Relaxed structures from a DFT study of SiH3SiH2 adsorbed on Ru(10-11)

They can include metastable forms and reference structures, such as a clean host or a free molecule. Learned potentials proposed many of the starting structures, and made any amorphous part.

A slab (H5Ru56Si2), relaxed in rev-vdW-DF2 with the first 28 atoms held:
63
Lattice="9.7555 0 0 -4.8777 9.4871 0 0 0 25" pbc="T T F"
Ru 3.493 0 6
Ru 8.371 1.355 6
Ru 3.493 2.711 6
Ru -1.385 4.066 6
Ru 3.493 5.421 6
Ru -1.385 6.777 6
Ru 3.493 8.132 6
Ru 0.866 0 6.343
Ru 5.743 1.355 6.343
Ru 0.866 2.711 6.343
Ru 5.744 4.066 6.343
Ru 0.866 5.421 6.343
Ru 5.744 6.777 6.343
Ru 0.866 8.132 6.343
Ru 7.241 0 8.058
Ru 2.363 1.355 8.058
Ru 7.241 2.711 8.058
Ru 2.363 4.066 8.058
Ru -2.515 5.421 8.058
Ru 2.363 6.777 8.058
Ru -2.515 8.132 8.058
Ru 4.614 0 8.401
Ru -0.264 1.355 8.401
Ru 4.614 2.711 8.401
Ru -0.264 4.066 8.401
Ru 4.614 5.421 8.401
Ru -0.264 6.777 8.401
Ru 4.614 8.132 8.401
Ru 6.102 1.374 10.14
Ru 6.107 4.077 10.146
Ru 6.104 6.781 10.146
Ru -3.656 9.484 10.141
Ru 1.221 2.709 10.152
Ru 1.216 5.431 10.152
Ru 1.215 8.141 10.152
Ru 8.348 0.01 10.486
Ru 3.471 1.372 10.474
Ru 8.355 2.708 10.49
Ru 3.47 4.069 10.484
Ru -1.37 5.432 10.495
Ru 3.459 6.785 10.494
Ru -1.378 8.128 10.487
Ru 4.963 0.05 12.142
Ru 5.004 2.734 12.136
Ru 5.024 5.419 12.143
Ru 5.032 8.126 12.142
Ru 0.117 1.321 12.155
Ru 0.099 4.056 12.198
Ru 0.107 6.801 12.251
Ru 7.216 1.413 12.421
Ru 2.389 2.661 12.439
Ru 7.192 4.072 12.427
Ru -2.567 6.775 12.427
Ru -2.55 9.47 12.415
Ru 2.47 5.409 12.496
Ru 2.469 8.182 12.498
H 0.597 2.685 13.335
Si 0.642 8.326 14.05
Si 0.633 5.367 14.063
H 2.4 5.351 14.222
H 2.414 8.223 14.22
H 0.426 5.29 15.543
H 0.433 8.362 15.532

A slab (H5Ru56Si2), relaxed in rev-vdW-DF2 with the first 28 atoms held:
63
Lattice="9.7555 0 0 -4.8777 9.4871 0 0 0 25" pbc="T T F"
Ru 3.493 0 6
Ru 8.371 1.355 6
Ru 3.493 2.711 6
Ru -1.385 4.066 6
Ru 3.493 5.421 6
Ru -1.385 6.777 6
Ru 3.493 8.132 6
Ru 0.866 0 6.343
Ru 5.743 1.355 6.343
Ru 0.866 2.711 6.343
Ru 5.744 4.066 6.343
Ru 0.866 5.421 6.343
Ru 5.744 6.777 6.343
Ru 0.866 8.132 6.343
Ru 7.241 0 8.058
Ru 2.363 1.355 8.058
Ru 7.241 2.711 8.058
Ru 2.363 4.066 8.058
Ru -2.515 5.421 8.058
Ru 2.363 6.777 8.058
Ru -2.515 8.132 8.058
Ru 4.614 0 8.401
Ru -0.264 1.355 8.401
Ru 4.614 2.711 8.401
Ru -0.264 4.066 8.401
Ru 4.614 5.421 8.401
Ru -0.264 6.777 8.401
Ru 4.614 8.132 8.401
Ru 1.22 8.13 10.147
Ru 1.232 0.007 10.153
Ru 6.099 1.372 10.151
Ru 1.226 2.713 10.153
Ru 6.102 4.071 10.156
Ru 1.224 5.431 10.156
Ru 6.104 6.79 10.154
Ru 8.341 0.004 10.504
Ru 3.493 1.365 10.479
Ru -1.393 2.723 10.478
Ru 3.474 4.075 10.49
Ru -1.405 5.426 10.493
Ru 3.486 6.774 10.477
Ru -1.384 8.133 10.482
Ru 4.996 0.009 12.137
Ru 0.144 1.365 12.144
Ru 5 2.74 12.149
Ru 0.144 4.065 12.144
Ru 5.019 5.434 12.147
Ru 0.123 6.762 12.149
Ru 5.019 8.13 12.146
Ru 2.339 0.009 12.426
Ru 2.351 2.705 12.429
Ru 7.224 4.099 12.425
Ru 2.349 5.4 12.428
Ru -2.525 6.795 12.43
Ru 7.292 1.433 12.513
Ru 2.415 8.066 12.512
Si 6.221 0.002 14.149
H 7.315 1.362 14.25
H 2.463 8.14 14.243
Si 0.644 9.462 16.386
H 4.684 1.188 16.615
H -0.173 8.23 16.583
H 1.805 9.46 17.323
